Relaxed surfaces of SnPdLi2 (F-43m)

Miller indices refer to the conventional cell with roughly a = 6.3 Å. A slab's termination, or an adsorbate's site, needn't be the most stable one. Unless it was free, the lattice is the bulk crystal's, which may come from another functional.

A (111) slab (8 Li, 4 Pd and 4 Sn atoms), relaxed in r2SCAN with the first 6 atoms held:
16
Lattice="4.4795 0 0 -2.2397 3.8793 0 0 0 27.9955" pbc="T T F"
Pd 0 0 11.712
Sn 0 2.586 12.626
Li 2.24 1.293 13.541
Li 0 0 14.455
Pd 0 2.586 15.369
Sn 2.24 1.293 16.284
Li 0 2.586 7.208
Pd 2.24 1.293 8.344
Sn 0 0 8.852
Li 0 2.586 9.891
Li 2.24 1.293 10.878
Li 0 0 17.099
Li 0 2.586 18.068
Pd 2.24 1.293 19.083
Sn 0 0 19.792
Li 0 2.586 20.853

A (110) slab (14 Li, 7 Pd and 7 Sn atoms), relaxed in r2SCAN:
28
Lattice="4.4795 0 0 0 6.3349 0 0 0 27.7184" pbc="T T F"
Sn 0 0.092 7.087
Li 0 3.034 7.135
Li 2.24 4.874 7.097
Pd 2.24 1.437 7.436
Pd 0 4.783 9.268
Li 0 1.598 9.408
Sn 2.24 3.222 9.381
Li 2.24 6.307 9.498
Pd 2.24 1.596 11.636
Li 0 3.192 11.59
Sn 0 6.314 11.596
Li 2.24 4.739 11.672
Li 0 1.578 13.859
Sn 2.24 3.168 13.859
Pd 0 4.74 13.859
Li 2.24 6.333 13.859
Li 2.24 4.739 16.047
Pd 2.24 1.596 16.082
Li 0 3.192 16.129
Sn 0 6.314 16.123
Li 2.24 6.307 18.22
Li 0 1.598 18.311
Sn 2.24 3.222 18.338
Pd 0 4.783 18.451
Pd 2.24 1.437 20.282
Sn 0 0.092 20.631
Li 0 3.034 20.584
Li 2.24 4.874 20.622

A (331) slab (16 Li, 8 Pd and 8 Sn atoms), relaxed in r2SCAN with the first 12 atoms held:
32
Lattice="4.4795 0 0 2.2397 9.7628 0 0 0 25.5433" pbc="T T F"
Sn 4.479 7.194 10.773
Li 2.24 5.652 11.137
Li 4.479 4.111 11.5
Pd 2.24 2.569 11.863
Sn 4.479 1.028 12.227
Li 4.479 9.249 12.59
Li 2.24 7.707 12.953
Pd 4.479 6.166 13.317
Sn 2.24 4.624 13.68
Li 4.479 3.083 14.043
Li 2.24 1.541 14.407
Pd 0 0 14.77
Li 4.479 3.04 7.23
Pd 2.24 1.348 7.828
Sn 2.24 9.723 7.865
Li 4.479 8.189 8.142
Li 2.24 6.531 8.597
Sn 2.24 3.632 9.172
Pd 4.479 5.083 9.209
Li 4.479 2.074 9.704
Li 2.24 0.477 10.15
Pd 2.24 8.701 10.411
Sn 4.479 8.275 15.148
Li 2.24 6.698 15.404
Li 4.479 5.071 15.774
Pd 2.24 3.582 16.284
Sn 4.479 2.057 16.502
Li 2.24 0.633 17.093
Li 2.24 8.6 17.298
Pd 4.479 6.986 17.436
Sn 2.24 5.729 17.973
Li 4.479 4.079 18.402

A (210) slab (32 Li, 16 Pd and 16 Sn atoms), relaxed in r2SCAN:
64
Lattice="6.3349 0 0 0 14.1653 0 0 0 25.6122" pbc="T T F"
Li 3.295 0.343 7.105
Sn 0.014 0.105 7.273
Li 1.555 12.008 7.62
Li 4.413 5.666 7.749
Pd 4.911 12.196 8.045
Pd 1.653 4.949 8.262
Li 6.308 2.892 8.44
Li 3.297 9.887 8.499
Sn 6.254 9.931 8.465
Sn 3.294 2.969 8.555
Li 1.52 7.614 8.847
Pd 1.652 0.839 9.229
Li 4.689 0.773 9.396
Pd 4.861 7.835 9.399
Sn 3.108 12.777 9.868
Li 0.063 12.811 10.021
Sn 6.24 5.651 10.058
Li 3.164 5.668 10.192
Pd 1.574 10.609 10.539
Li 1.579 3.55 10.723
Li 4.701 10.629 10.655
Pd 4.772 3.501 10.809
Sn 3.061 8.424 11.246
Sn 0.042 1.376 11.384
Li 0.048 8.506 11.359
Li 3.155 1.454 11.454
Li 1.673 13.451 12.117
Pd 4.709 13.451 12.073
Pd 1.508 6.369 12.238
Li 4.766 6.447 12.192
Sn 0.013 11.323 12.702
Li 3.143 11.296 12.734
Sn 3.181 4.259 12.91
Li 6.31 4.286 12.878
Li 1.598 9.135 13.42
Pd 4.675 9.213 13.374
Pd 1.542 2.131 13.539
Li 4.84 2.131 13.495
Sn 3.21 0.041 14.228
Li 6.323 14.128 14.159
Li 3.216 7.076 14.253
Sn 6.228 7.158 14.366
Pd 1.604 12.081 14.803
Li 4.746 12.031 14.89
Li 1.534 4.953 14.958
Pd 4.742 4.973 15.073
Li 6.332 9.914 15.42
Li 3.23 2.771 15.591
Sn 3.073 9.931 15.554
Sn 6.276 2.805 15.744
Li 1.521 0.643 16.216
Pd 1.693 7.747 16.214
Pd 4.82 0.577 16.383
Li 4.688 7.967 16.766
Li 0.129 5.695 17.113
Sn 3.087 5.651 17.147
Sn 0.127 12.613 17.057
Li 3.141 12.69 17.173
Pd 4.82 10.633 17.35
Pd 1.744 3.386 17.567
Li 1.246 9.916 17.863
Li 4.722 3.574 17.993
Sn 3.181 1.311 18.34
Li 0.128 1.073 18.507
